Relaxed point defects in BaScCuSe3 (Cmcm)

Each is one defect in a periodic cell, named by the atoms that it adds and removes. Nearby atoms may have rearranged, and its site needn't be the most stable one. Unless it was free, the lattice is the bulk crystal's, which may come from another functional.

Se in place of one Cu atom (Ba10Cu9Sc10Se31, charge +1), loosely relaxed in r2SCAN:
60
Lattice="0 0 10.2464 -10.1515 -6.9638 0 10.1516 -6.9638 0" pbc="T T T"
Sc -2.138 -7.051 0.002
Sc 6.13 -6.944 0.013
Se -0.145 -5.088 0.393
Se -2.039 -12.116 0.534
Se 1.999 -12.121 0.526
Se -4.078 -5.184 0.512
Se 4.035 -5.191 0.539
Ba 4.111 -10.547 2.549
Se 0.606 -6.069 2.534
Ba -4.08 -10.419 2.562
Ba -0.048 -10.382 2.567
Se 2.261 -8.008 2.571
Se -2.141 -7.927 2.556
Se 6.119 -7.897 2.561
Se -6.103 -7.797 2.555
Cu -8.17 -6.482 2.557
Cu -4.046 -6.489 2.558
Cu 4.182 -6.506 2.566
Cu 8.099 -6.476 2.563
Ba -2.083 -3.42 2.57
Ba 2.086 -3.273 2.557
Se -0.039 -0.887 2.558
Se -2.05 -12.118 4.59
Se 2.001 -12.118 4.583
Se -4.084 -5.186 4.603
Se 4.024 -5.192 4.591
Se -0.136 -5.131 4.713
Sc -0.022 -13.911 5.112
Sc -2.155 -7.061 5.11
Sc -6.138 -6.951 5.126
Sc 6.114 -6.948 5.115
Sc 2.143 -7.057 5.224
Se 0.013 -8.755 5.642
Se -4.12 -8.802 5.674
Se 4.087 -8.788 5.678
Se -2.04 -1.796 5.652
Se 2.016 -1.787 5.657
Se -0.017 -13.042 7.681
Ba -2.012 -10.496 7.689
Ba 2.015 -10.513 7.679
Cu 0.016 -7.459 7.686
Cu -8.107 -7.411 7.68
Cu -4.04 -7.435 7.674
Cu 4.042 -7.44 7.688
Cu 8.093 -7.437 7.684
Se -6.09 -6.054 7.679
Se -2.013 -6.081 7.669
Se 2.022 -6.053 7.689
Se 6.085 -6.059 7.686
Ba -4.039 -3.542 7.679
Ba 4.035 -3.523 7.689
Ba -0.003 -3.418 7.672
Se -4.111 -8.793 9.683
Se 4.09 -8.787 9.696
Se 0.021 -8.741 9.736
Se -2.042 -1.8 9.712
Se 2.013 -1.786 9.704
Sc 2.166 -7.05 10.151
Sc -6.133 -6.957 10.227
Sc 10.13 -6.956 10.245

Se in place of one Cu atom (Ba10Cu9Sc10Se31, charge +2, atomic moments summing to 0.7 μB), loosely relaxed in r2SCAN:
60
Lattice="0 0 10.2464 -10.1515 -6.9638 0 10.1516 -6.9638 0" pbc="T T T"
Sc -6.134 -6.967 0.002
Se -2.016 -12.134 0.521
Se 2.031 -12.134 0.526
Se -4.047 -5.179 0.524
Se 4.062 -5.18 0.514
Se 0.015 -5.167 0.571
Se -0.023 -6.883 2.287
Ba -4.098 -10.499 2.537
Ba 0.005 -10.453 2.53
Ba 4.095 -10.485 2.541
Cu -8.118 -6.507 2.547
Cu 8.136 -6.506 2.545
Se 0.006 -0.901 2.55
Se -6.096 -7.874 2.571
Se -2.3 -7.861 2.631
Se 2.284 -7.852 2.596
Se 6.106 -7.865 2.556
Cu -4.21 -6.402 2.582
Cu 4.207 -6.407 2.578
Ba -2.037 -3.404 2.621
Ba 2.046 -3.408 2.629
Se -2.026 -12.109 4.558
Se 2.028 -12.111 4.561
Se -4.069 -5.127 4.621
Se 4.067 -5.132 4.617
Se -0.006 -5.063 4.719
Sc 0 -13.904 5.101
Sc -6.106 -6.941 5.14
Sc 6.105 -6.941 5.133
Sc -2.071 -6.906 5.25
Sc 2.06 -6.913 5.236
Se 0.002 -8.687 5.621
Se -4.043 -8.725 5.667
Se 4.048 -8.726 5.657
Se -2.041 -1.763 5.65
Se 2.041 -1.764 5.657
Ba -2.017 -10.526 7.639
Ba 2.023 -10.527 7.634
Ba -0.004 -3.404 7.615
Se 0.001 -13.048 7.673
Cu -8.098 -7.424 7.706
Cu -4.017 -7.421 7.693
Cu 0.004 -7.415 7.678
Cu 4.024 -7.42 7.684
Cu 8.099 -7.424 7.698
Se -6.079 -6.064 7.699
Se 6.085 -6.06 7.686
Se -2.016 -6.013 7.744
Se 2.021 -6.013 7.73
Ba -4.068 -3.495 7.661
Ba 4.078 -3.496 7.665
Se -4.081 -8.795 9.691
Se 0.003 -8.767 9.678
Se 4.092 -8.795 9.681
Se -2.013 -1.826 9.708
Se 2.022 -1.827 9.713
Sc -2.164 -7.062 10.159
Sc 2.187 -7.052 10.151
Sc 6.148 -6.967 10.234
Sc 0.009 -0.018 10.227

Se in place of one Sc atom (Ba10Cu10Sc9Se31, charge -1), loosely relaxed in r2SCAN:
60
Lattice="0 0 10.2464 -10.1515 -6.9638 0 10.1516 -6.9638 0" pbc="T T T"
Sc -2.019 -6.986 0.026
Sc -5.992 -6.849 0.108
Se -2.046 -12.271 0.465
Se 4.029 -5.14 0.519
Se -3.94 -5.18 0.595
Se -0.005 -5.154 0.558
Se 2.506 -11.889 0.68
Ba 0.08 -10.562 2.391
Ba -4.026 -10.46 2.533
Se 6.079 -7.792 2.544
Cu 3.99 -6.479 2.539
Ba -2.017 -3.361 2.505
Ba 2.033 -3.43 2.549
Se 0.062 -0.794 2.498
Se -1.96 -7.953 2.58
Se -6.026 -7.921 2.607
Se 2.004 -7.879 2.554
Cu -3.977 -6.574 2.555
Cu -0.008 -6.484 2.586
Cu 8.109 -6.474 2.61
Cu -7.937 -6.426 2.585
Ba 4.183 -10.316 2.751
Se -2 -12.102 4.604
Se -4.013 -5.23 4.567
Se -0.03 -5.137 4.585
Se 4.041 -5.138 4.561
Se 2.042 -12.143 4.652
Sc -6.081 -7.001 5.146
Sc -1.99 -7 5.141
Sc 1.987 -6.93 5.107
Sc 6.078 -6.928 5.101
Sc -0.002 -0.003 5.117
Se -2.047 -1.786 5.595
Se 1.995 -1.829 5.642
Se -4.044 -8.792 5.686
Se 0.026 -8.794 5.662
Se 4.011 -8.701 5.683
Ba -4.172 -3.609 7.5
Cu -8.109 -7.456 7.635
Se 6.023 -6.01 7.639
Se -0.063 -13.138 7.746
Ba 2.004 -10.564 7.743
Ba -2.037 -10.505 7.699
Cu 7.932 -7.503 7.662
Cu -3.998 -7.45 7.708
Cu 0.006 -7.447 7.662
Cu 3.974 -7.356 7.693
Se -6.084 -6.133 7.705
Se -2.007 -6.054 7.694
Se 1.957 -5.975 7.668
Ba 4.029 -3.473 7.713
Ba -0.096 -3.366 7.86
Se -2.513 -2.042 9.564
Se -4.031 -8.789 9.728
Se 0.001 -8.775 9.691
Se 3.934 -8.749 9.653
Se 2.044 -1.66 9.78
Sc 5.99 -7.083 10.139
Sc 2.016 -6.943 10.221
Se -0.001 -0.002 10.238

Se in place of one Sc atom (Ba10Cu10Sc9Se31, charge -3), loosely relaxed in r2SCAN:
60
Lattice="0 0 10.2464 -10.1515 -6.9638 0 10.1516 -6.9638 0" pbc="T T T"
Sc -2.02 -6.978 0.027
Sc 2.104 -6.92 0.027
Se 2.236 -12.033 0.533
Se -2.261 -11.869 0.606
Se -4.029 -5.273 0.588
Se 0.019 -5.173 0.606
Se 4.063 -5.174 0.558
Ba 0.033 -10.57 2.368
Ba 4.138 -10.399 2.489
Cu -8.094 -6.474 2.497
Cu 8.101 -6.428 2.508
Ba 2.015 -3.33 2.476
Ba -4.12 -10.381 2.604
Se -6.072 -7.851 2.581
Se -1.962 -7.923 2.596
Se 2.024 -7.911 2.577
Se 6.102 -7.821 2.58
Cu -3.978 -6.57 2.602
Cu 0.022 -6.493 2.621
Cu 3.999 -6.492 2.573
Se -0.001 -0.814 2.584
Ba -1.967 -3.4 2.835
Se 2.123 -12.078 4.532
Se -2.04 -12.066 4.565
Se -4.036 -5.193 4.58
Se 0.045 -5.159 4.634
Se 4.029 -5.136 4.579
Sc 0.07 -13.869 5.07
Sc -6.119 -6.962 5.123
Sc 2.039 -6.944 5.132
Sc 6.132 -6.884 5.09
Sc -1.976 -6.994 5.16
Se 4.058 -8.71 5.624
Se 0.033 -8.766 5.676
Se -4.024 -8.748 5.688
Se -2.019 -1.771 5.705
Se 2.046 -1.788 5.675
Se 0.116 -12.847 7.514
Cu 8.159 -7.151 7.46
Ba -4.159 -3.546 7.467
Ba -1.987 -10.5 7.745
Ba 2.086 -10.451 7.745
Cu -8.108 -7.383 7.707
Cu -3.988 -7.39 7.695
Cu 0.004 -7.407 7.672
Cu 3.984 -7.383 7.651
Se -6.056 -6.059 7.661
Se -1.988 -6.003 7.694
Se 2.001 -5.983 7.692
Se 6.054 -6.023 7.663
Ba 4.083 -3.483 7.684
Ba -0.03 -3.342 7.919
Se 8.882 -7.784 9.595
Se -4.008 -8.733 9.691
Se 0.034 -8.728 9.7
Se 4.073 -8.694 9.671
Se 2.248 -1.866 9.655
Se -2.591 -2.707 10.075
Sc -6.152 -6.969 10.238
Sc 6.379 -7.037 10.199

Se in place of one Sc atom (Ba10Cu10Sc9Se31, charge -2, atomic moments summing to 0.8 μB), loosely relaxed in r2SCAN:
60
Lattice="0 0 10.2464 -10.1515 -6.9638 0 10.1516 -6.9638 0" pbc="T T T"
Sc -2.019 -6.962 0.024
Sc 2.102 -6.926 0.028
Se 2.214 -12.043 0.547
Se -2.262 -11.842 0.623
Se -4.014 -5.221 0.573
Se 0.027 -5.165 0.6
Se 4.093 -5.185 0.555
Ba 0.018 -10.524 2.394
Ba 4.123 -10.407 2.505
Cu -8.164 -6.484 2.5
Cu 8.098 -6.424 2.512
Ba 2.034 -3.36 2.483
Se -0.022 -0.855 2.526
Ba -4.109 -10.355 2.617
Se -1.971 -7.896 2.593
Se 2.037 -7.892 2.58
Se 6.119 -7.853 2.58
Se -6.087 -7.832 2.575
Cu -3.995 -6.549 2.577
Cu 0.028 -6.489 2.621
Cu 4.046 -6.501 2.574
Ba -1.982 -3.45 2.798
Se 2.084 -12.106 4.542
Se -2.04 -12.092 4.57
Se -4.044 -5.201 4.574
Se 0.043 -5.156 4.638
Se 4.04 -5.148 4.582
Sc -10.09 -6.938 5.002
Sc -6.106 -6.979 5.127
Sc 2.032 -6.949 5.137
Sc 6.099 -6.897 5.079
Sc -1.972 -6.993 5.161
Se 4.046 -8.721 5.63
Se 0.031 -8.775 5.685
Se -4.023 -8.748 5.694
Se -2.015 -1.775 5.714
Se 2.047 -1.797 5.66
Ba -4.165 -3.572 7.437
Se 0.132 -12.904 7.491
Cu 8.214 -7.14 7.467
Cu -8.104 -7.404 7.713
Cu -4.011 -7.384 7.701
Cu 0.004 -7.401 7.673
Cu 4.01 -7.397 7.66
Se -6.078 -6.057 7.658
Se 6.076 -6.051 7.667
Se -1.995 -6.005 7.693
Se 2.016 -5.997 7.697
Ba 4.111 -3.496 7.686
Ba -2.005 -10.479 7.759
Ba 2.08 -10.436 7.786
Ba -0.006 -3.366 7.912
Se -4.007 -8.716 9.703
Se 0.028 -8.72 9.706
Se 4.07 -8.703 9.686
Se 8.906 -7.689 9.653
Se 2.26 -1.868 9.659
Se -2.564 -2.627 10
Sc -6.138 -6.954 10.237
Sc 6.311 -6.995 10.238

Ba in place of one Se atom (Ba11Cu10Sc10Se29, charge +2), loosely relaxed in r2SCAN:
60
Lattice="0 0 10.2464 -10.1515 -6.9638 0 10.1516 -6.9638 0" pbc="T T T"
Sc -6.007 -7.026 0.016
Sc 6.008 -7.03 0.017
Sc -2.019 -6.922 0.073
Sc 2.018 -6.924 0.074
Se -2.146 -12.255 0.466
Se 2.145 -12.251 0.474
Se -4.027 -5.195 0.61
Se 0.002 -5.184 0.624
Se 4.028 -5.196 0.609
Ba 0.004 -10.472 1.638
Se -0.001 -0.854 2.537
Ba -4.067 -10.415 2.573
Ba 4.063 -10.415 2.571
Se -6.064 -7.844 2.607
Se 6.064 -7.846 2.607
Cu -8.111 -6.484 2.579
Cu -3.986 -6.521 2.635
Cu 3.984 -6.523 2.634
Cu 8.107 -6.485 2.573
Ba -2.021 -3.392 2.58
Ba 2.025 -3.39 2.581
Se -1.959 -7.94 2.719
Se 1.958 -7.944 2.715
Cu 0 -6.513 2.652
Se -2.023 -12.098 4.579
Se 2.023 -12.099 4.586
Se -4.103 -5.094 4.605
Se 0.002 -5.091 4.621
Se 4.105 -5.097 4.603
Ba 0.005 -9.644 4.81
Sc 0.002 -0.014 5.101
Sc -6.064 -6.991 5.162
Sc 6.068 -6.99 5.163
Sc -2.13 -6.71 5.243
Sc 2.135 -6.711 5.244
Se -3.945 -8.742 5.716
Se 3.947 -8.74 5.713
Se -2.036 -1.77 5.666
Se 2.042 -1.771 5.666
Cu 0.004 -7.559 7.128
Se 0.001 -12.976 7.664
Cu -8.135 -7.41 7.693
Cu 8.135 -7.409 7.693
Se -6.048 -6.11 7.708
Se 6.051 -6.106 7.708
Ba -4.058 -3.515 7.7
Ba 0.002 -3.513 7.687
Ba 4.056 -3.512 7.699
Cu -4.008 -7.443 7.753
Cu 4.016 -7.444 7.751
Se -1.998 -6.047 7.781
Se 2.004 -6.047 7.781
Ba -2.157 -10.539 7.893
Ba 2.159 -10.54 7.896
Se -0.001 -8.624 9.441
Se -2.045 -1.823 9.699
Se 2.045 -1.824 9.698
Se -4.027 -8.781 9.786
Se 4.026 -8.784 9.783
Sc 0.002 -0.125 10.172

Ba in place of one Se atom (Ba11Cu10Sc10Se29, charge +4), loosely relaxed in r2SCAN:
60
Lattice="0 0 10.2464 -10.1515 -6.9638 0 10.1516 -6.9638 0" pbc="T T T"
Sc -6.039 -7.035 0.014
Sc 6.045 -7.04 0.015
Sc 2.083 -6.95 0.058
Sc -2.079 -6.95 0.064
Se -2.109 -12.27 0.507
Se 2.112 -12.27 0.514
Se 0.003 -5.209 0.505
Se -4.037 -5.198 0.56
Se 4.045 -5.2 0.556
Ba 0.001 -10.555 1.889
Ba -4.025 -10.358 2.48
Ba 4.028 -10.363 2.479
Cu 0.002 -6.499 2.489
Ba -2.012 -3.406 2.53
Ba 2.017 -3.398 2.518
Se -0.002 -0.847 2.549
Se -6.09 -7.842 2.613
Se 6.092 -7.846 2.613
Cu -8.107 -6.47 2.639
Cu -4.046 -6.485 2.59
Cu 4.047 -6.485 2.588
Cu 8.101 -6.468 2.633
Se -1.98 -7.887 2.709
Se 1.983 -7.888 2.704
Se -4.26 -4.995 4.54
Se 4.263 -4.991 4.535
Se -1.925 -11.968 4.575
Se 1.924 -11.967 4.576
Se 0 -5.413 4.691
Sc 0.002 -13.902 5.091
Sc -6.219 -6.917 5.117
Sc 6.224 -6.909 5.113
Sc -2.432 -6.597 5.128
Sc 2.433 -6.588 5.122
Ba 0.015 -9.187 5.152
Se -2.028 -1.77 5.625
Se 2.031 -1.773 5.624
Se -3.841 -8.758 5.69
Se 3.829 -8.755 5.686
Ba 0.007 -3.462 7.636
Se 0.001 -13.027 7.672
Cu -3.984 -7.508 7.734
Cu 3.984 -7.509 7.732
Cu -8.117 -7.438 7.673
Cu 8.119 -7.437 7.676
Se -6.014 -6.172 7.683
Se 6.015 -6.173 7.68
Se -2.081 -6.009 7.685
Se 2.081 -6.01 7.686
Ba -4.091 -3.442 7.681
Ba 4.078 -3.444 7.683
Ba -2.223 -10.722 7.958
Ba 2.231 -10.725 7.967
Cu 0.001 -6.958 8.068
Se -0.001 -8.811 9.453
Se -2.041 -1.841 9.69
Se 2.043 -1.838 9.689
Se -4.032 -8.786 9.771
Se 4.033 -8.788 9.77
Sc 0.002 -0.136 10.182

Ba in place of one Se atom (Ba11Cu10Sc10Se29, charge +3, atomic moments summing to 0.4 μB), relaxed in r2SCAN:
60
Lattice="0 0 10.2464 -10.1515 -6.9638 0 10.1516 -6.9638 0" pbc="T T T"
Sc -6.014 -7.04 0.016
Sc 6.017 -7.043 0.018
Sc -2.025 -6.937 0.065
Sc 2.026 -6.938 0.062
Se -2.134 -12.269 0.487
Se 2.136 -12.267 0.489
Se -4.021 -5.205 0.584
Se 0.002 -5.197 0.583
Se 4.025 -5.208 0.583
Ba 0.001 -10.532 1.751
Ba -4.05 -10.398 2.533
Ba 4.049 -10.4 2.53
Se -0.001 -0.855 2.545
Se 6.072 -7.851 2.611
Se -6.073 -7.849 2.61
Cu -8.109 -6.488 2.605
Cu -4.008 -6.507 2.614
Cu 0.001 -6.511 2.599
Cu 4.002 -6.513 2.613
Cu 8.103 -6.489 2.602
Ba -2.01 -3.396 2.556
Ba 2.013 -3.395 2.554
Se -1.966 -7.925 2.721
Se 1.964 -7.93 2.72
Se -1.983 -12.046 4.574
Se 1.983 -12.047 4.577
Se 0 -5.183 4.639
Se -4.164 -5.058 4.58
Se 4.166 -5.062 4.577
Ba 0.006 -9.512 4.944
Sc -10.15 -6.962 5.098
Sc -6.12 -6.985 5.151
Sc 6.124 -6.982 5.152
Sc -2.261 -6.649 5.186
Sc 2.262 -6.649 5.186
Se -3.913 -8.743 5.701
Se 3.915 -8.741 5.698
Se -2.031 -1.774 5.656
Se 2.036 -1.775 5.655
Cu 0.003 -7.376 7.41
Se 0.001 -12.995 7.669
Cu -3.992 -7.477 7.745
Cu 3.998 -7.477 7.742
Cu -8.125 -7.421 7.688
Cu 8.126 -7.419 7.689
Se -6.026 -6.139 7.701
Se -2.014 -6.05 7.741
Se 6.03 -6.135 7.701
Se 2.017 -6.049 7.742
Ba -4.064 -3.494 7.697
Ba 0.002 -3.5 7.679
Ba 4.065 -3.493 7.697
Ba -2.196 -10.626 7.924
Ba 2.198 -10.627 7.928
Se 0 -8.707 9.45
Se -2.044 -1.835 9.696
Se 2.046 -1.834 9.695
Se -4.021 -8.788 9.781
Se 4.022 -8.789 9.778
Sc 0.001 -0.136 10.18

Ba in place of one Cu atom (Ba11Cu9Sc10Se30, charge +1), relaxed in r2SCAN:
60
Lattice="0 0 10.2464 -10.1515 -6.9638 0 10.1516 -6.9638 0" pbc="T T T"
Se -0.005 -4.928 0.26
Se -2.025 -12.106 0.522
Se 2.032 -12.107 0.523
Se -4.031 -5.173 0.507
Se 4.04 -5.17 0.507
Ba -4.169 -10.604 2.562
Ba 4.184 -10.615 2.553
Ba 0.001 -10.515 2.559
Se -2.435 -8.145 2.555
Se 2.449 -8.147 2.56
Se -6.109 -7.828 2.559
Se 6.112 -7.824 2.558
Ba 0.007 -6.687 2.562
Cu -8.115 -6.473 2.559
Cu 8.116 -6.47 2.559
Cu -4.089 -6.448 2.559
Cu 4.093 -6.44 2.558
Ba -2.032 -3.327 2.555
Ba 2.027 -3.325 2.563
Se 0 -0.839 2.558
Se -2.026 -12.104 4.596
Se 2.03 -12.107 4.595
Se -4.039 -5.174 4.611
Se 4.035 -5.168 4.61
Se -0.008 -4.924 4.859
Sc 0.001 -13.905 5.133
Sc -6.138 -6.954 5.135
Sc 6.144 -6.949 5.133
Sc -2.215 -7.015 5.232
Sc 2.222 -7.023 5.233
Se 0.004 -8.68 5.582
Se -4.128 -8.795 5.692
Se 4.139 -8.795 5.692
Se -2.032 -1.756 5.663
Se 2.037 -1.759 5.666
Se 0.001 -13.007 7.682
Ba -2.022 -10.477 7.685
Ba 2.027 -10.479 7.679
Cu 0.002 -7.463 7.683
Cu -8.093 -7.386 7.685
Cu -4.056 -7.443 7.683
Cu 4.058 -7.44 7.681
Cu 8.094 -7.384 7.68
Se -2.031 -6.083 7.682
Se 2.033 -6.08 7.681
Se -6.076 -6.022 7.683
Se 6.079 -6.018 7.681
Ba -4.013 -3.524 7.681
Ba 4.019 -3.519 7.684
Ba 0 -3.418 7.684
Se -4.129 -8.794 9.674
Se 4.136 -8.795 9.67
Se -2.035 -1.757 9.698
Se 2.035 -1.758 9.703
Se 0.006 -8.683 9.783
Sc -2.207 -7.016 10.134
Sc 2.225 -7.02 10.129
Sc 0.003 -13.905 10.231
Sc -6.136 -6.954 10.23
Sc 6.144 -6.95 10.23

Ba in place of one Sc atom (Ba11Cu10Sc9Se30, charge -1), loosely relaxed in r2SCAN:
60
Lattice="0 0 10.2464 -10.1515 -6.9638 0 10.1516 -6.9638 0" pbc="T T T"
Ba -0.002 -13.923 0.004
Sc -6.03 -6.961 0.002
Sc -2.031 -6.964 0
Sc 2.028 -6.965 0.001
Se -4.008 -5.181 0.54
Se -0.001 -5.157 0.542
Se 4.01 -5.182 0.54
Se -2.304 -11.991 0.63
Se 2.302 -11.989 0.635
Ba -0.006 -10.454 2.536
Cu -4.054 -6.514 2.548
Cu 4.051 -6.515 2.549
Ba -2.051 -3.456 2.54
Ba 2.044 -3.45 2.536
Ba -4.107 -10.384 2.637
Ba 4.106 -10.394 2.642
Se -6.093 -7.869 2.573
Se -2.02 -7.878 2.566
Se 2.017 -7.878 2.567
Se 6.095 -7.867 2.568
Cu -8.1 -6.492 2.603
Cu -0.002 -6.497 2.563
Cu 8.097 -6.488 2.6
Se 0.001 -1.005 2.771
Se -2.063 -12.107 4.592
Se 2.058 -12.112 4.594
Se -4.041 -5.191 4.579
Se -0.003 -5.152 4.579
Se 4.032 -5.191 4.578
Sc -6.112 -6.964 5.125
Sc -2.011 -6.965 5.124
Sc 2.006 -6.965 5.124
Sc 6.111 -6.962 5.12
Sc 0 -0.001 5.124
Se -0.002 -8.777 5.666
Se -4.04 -8.741 5.669
Se 4.036 -8.739 5.667
Se -2.063 -1.821 5.655
Se 2.064 -1.819 5.654
Se -0.003 -12.924 7.477
Cu -8.102 -7.434 7.644
Cu 8.098 -7.44 7.646
Ba -4.12 -3.556 7.601
Ba 4.11 -3.549 7.604
Ba -2.031 -10.481 7.711
Ba 2.037 -10.48 7.709
Cu -4.055 -7.415 7.698
Cu -0.003 -7.433 7.683
Cu 4.051 -7.416 7.698
Se -6.095 -6.06 7.676
Se -2.022 -6.051 7.681
Se 2.016 -6.053 7.68
Se 6.093 -6.064 7.675
Ba -0.003 -3.478 7.708
Se -2.307 -1.936 9.616
Se 2.297 -1.934 9.617
Se -0.003 -8.771 9.707
Se 4.007 -8.75 9.706
Se -4.014 -8.747 9.705
Sc 6.027 -6.963 10.245

Cu in place of one Ba atom (Ba9Cu11Sc10Se30, charge -1), loosely relaxed in r2SCAN:
60
Lattice="0 0 10.2464 -10.1515 -6.9638 0 10.1516 -6.9638 0" pbc="T T T"
Sc -6.081 -6.994 0.001
Sc -0.001 -0.031 0.04
Sc -2.075 -6.927 0.062
Sc 2.073 -6.926 0.061
Cu 0.002 -10.955 0.241
Se 0.001 -5.13 0.541
Se -2.016 -12.147 0.56
Se 2.018 -12.148 0.56
Se 4.115 -5.151 0.568
Se -4.113 -5.149 0.566
Ba -3.856 -10.382 2.621
Ba 3.859 -10.381 2.616
Se -6.06 -7.877 2.566
Se 6.064 -7.873 2.565
Se -1.958 -7.842 2.572
Se 1.958 -7.843 2.571
Cu -8.133 -6.521 2.591
Cu -3.983 -6.508 2.578
Cu 3.983 -6.508 2.581
Cu 8.138 -6.519 2.592
Cu 0 -6.413 2.58
Ba -2.086 -3.438 2.581
Ba 2.087 -3.438 2.581
Se 0.002 -0.941 2.581
Se -2.013 -12.172 4.611
Se 2.013 -12.17 4.609
Se -4.093 -5.152 4.592
Se 4.091 -5.152 4.595
Se -0.001 -5.104 4.609
Sc 0.002 -13.901 5.121
Sc -6.127 -6.944 5.12
Sc -2.013 -6.948 5.113
Sc 2.014 -6.948 5.112
Sc 6.128 -6.946 5.119
Se 0.002 -8.74 5.63
Se -4.061 -8.743 5.672
Se 4.064 -8.743 5.671
Se -2.03 -1.811 5.682
Se 2.034 -1.81 5.683
Ba -2.005 -10.471 7.597
Ba 2.005 -10.471 7.595
Cu 0 -7.456 7.633
Se -0.001 -13.032 7.72
Cu -8.118 -7.436 7.707
Cu -4.051 -7.424 7.706
Cu 4.05 -7.424 7.704
Cu 8.115 -7.437 7.707
Se -6.093 -6.065 7.702
Se -2.026 -6.06 7.711
Se 2.025 -6.059 7.712
Se 6.091 -6.065 7.702
Ba -4.051 -3.531 7.686
Ba -0.001 -3.517 7.698
Ba 4.051 -3.53 7.686
Se -4.05 -8.772 9.719
Se 4.047 -8.772 9.718
Se -0.001 -8.724 9.726
Se -2.044 -1.819 9.722
Se 2.04 -1.819 9.723
Sc 6.08 -6.993 10.245

Cu in place of one Sc atom (Ba10Cu11Sc9Se30, charge -2), loosely relaxed in r2SCAN:
60
Lattice="0 0 10.2464 -10.1515 -6.9638 0 10.1516 -6.9638 0" pbc="T T T"
Sc -6.06 -6.962 0.004
Sc -2.04 -6.965 0.001
Sc 2.022 -6.967 0.002
Sc 6.103 -6.968 -0.001
Se 2.264 -11.967 0.539
Se -2.249 -12.055 0.563
Se -4.02 -5.178 0.565
Se -0.016 -5.164 0.561
Se 3.982 -5.182 0.557
Ba -0.032 -10.574 2.401
Cu -8.105 -6.488 2.504
Cu 8.042 -6.476 2.548
Ba -2.021 -3.34 2.507
Se -0.027 -0.794 2.501
Ba -4.113 -10.424 2.566
Ba 4.069 -10.397 2.634
Se -6.088 -7.859 2.577
Se -2.021 -7.912 2.568
Se 1.961 -7.919 2.568
Se 6.039 -7.862 2.579
Cu -4.028 -6.518 2.571
Cu -0.031 -6.489 2.586
Cu 3.964 -6.535 2.553
Ba 1.968 -3.368 2.567
Se -2.06 -12.124 4.606
Se 2.023 -12.134 4.58
Se -4.047 -5.172 4.581
Se 4.006 -5.178 4.565
Se -0.032 -5.141 4.586
Sc -6.096 -6.968 5.126
Sc -2.019 -6.968 5.126
Sc 1.971 -6.963 5.124
Sc 6.082 -6.963 5.121
Sc 10.13 -6.969 5.119
Se -2.06 -1.803 5.647
Se -4.043 -8.762 5.673
Se -0.028 -8.791 5.663
Se 4.007 -8.75 5.683
Se 2.029 -1.806 5.668
Ba 4.076 -3.538 7.624
Ba 1.969 -10.565 7.679
Cu 8.036 -7.456 7.707
Cu -8.09 -7.45 7.719
Cu -4.02 -7.409 7.679
Cu -0.03 -7.443 7.663
Cu 3.965 -7.395 7.694
Se -6.083 -6.073 7.674
Se 6.038 -6.068 7.666
Se -2.017 -6.016 7.683
Se 1.96 -6.011 7.68
Ba -4.114 -3.507 7.672
Se -0.028 -13.142 7.769
Ba -2.008 -10.593 7.753
Ba -0.042 -3.352 7.851
Se -0.018 -8.768 9.689
Se 3.979 -8.752 9.688
Se -4.026 -8.749 9.686
Se -2.253 -1.88 9.689
Se 2.256 -1.95 9.719
Cu -9.087 -6.924 10.162

Cu in place of one Sc atom (Ba10Cu11Sc9Se30, charge -1, atomic moments summing to 0.8 μB), loosely relaxed in r2SCAN:
60
Lattice="0 0 10.2464 -10.1515 -6.9638 0 10.1516 -6.9638 0" pbc="T T T"
Sc -6.056 -6.97 0.009
Sc -2.042 -6.964 0.004
Sc 2.026 -6.968 0.001
Sc 6.102 -6.963 0
Se 2.215 -12.006 0.538
Se -2.232 -12.056 0.557
Se -4.039 -5.169 0.564
Se -0.016 -5.168 0.56
Se 3.993 -5.182 0.555
Ba -0.036 -10.537 2.425
Cu -8.103 -6.48 2.52
Cu 8.087 -6.476 2.522
Ba -2.026 -3.37 2.508
Se -0.004 -0.788 2.476
Ba -4.117 -10.422 2.562
Ba 4.077 -10.387 2.623
Se -6.093 -7.857 2.586
Se -2.028 -7.901 2.569
Se 1.97 -7.914 2.566
Se 6.062 -7.851 2.573
Cu -4.041 -6.513 2.566
Cu -0.026 -6.494 2.586
Cu 3.98 -6.538 2.551
Ba 1.996 -3.408 2.576
Se -2.051 -12.133 4.593
Se 2.027 -12.128 4.59
Se -4.053 -5.167 4.578
Se 4.013 -5.18 4.564
Se -0.03 -5.147 4.589
Sc -6.086 -6.961 5.135
Sc -2.027 -6.965 5.128
Sc 1.977 -6.966 5.124
Sc 6.074 -6.962 5.118
Sc 10.136 -6.961 5.117
Se -2.049 -1.796 5.641
Se -4.052 -8.762 5.673
Se -0.029 -8.783 5.66
Se 4.017 -8.749 5.68
Se 2.025 -1.789 5.686
Ba 4.074 -3.544 7.629
Ba -2.027 -10.551 7.741
Ba 1.99 -10.532 7.676
Cu 8.058 -7.461 7.71
Cu -8.11 -7.447 7.745
Cu -4.039 -7.413 7.68
Cu -0.024 -7.439 7.665
Cu 3.978 -7.394 7.698
Se -6.094 -6.069 7.688
Se 6.055 -6.076 7.661
Se -2.027 -6.029 7.686
Se 1.968 -6.016 7.678
Ba -4.118 -3.512 7.67
Se -0.028 -13.142 7.774
Ba -0.039 -3.39 7.825
Se -4.043 -8.751 9.688
Se -0.02 -8.764 9.69
Se 3.989 -8.761 9.686
Se -2.234 -1.875 9.683
Se 2.226 -1.944 9.723
Cu -9.184 -6.956 10.163
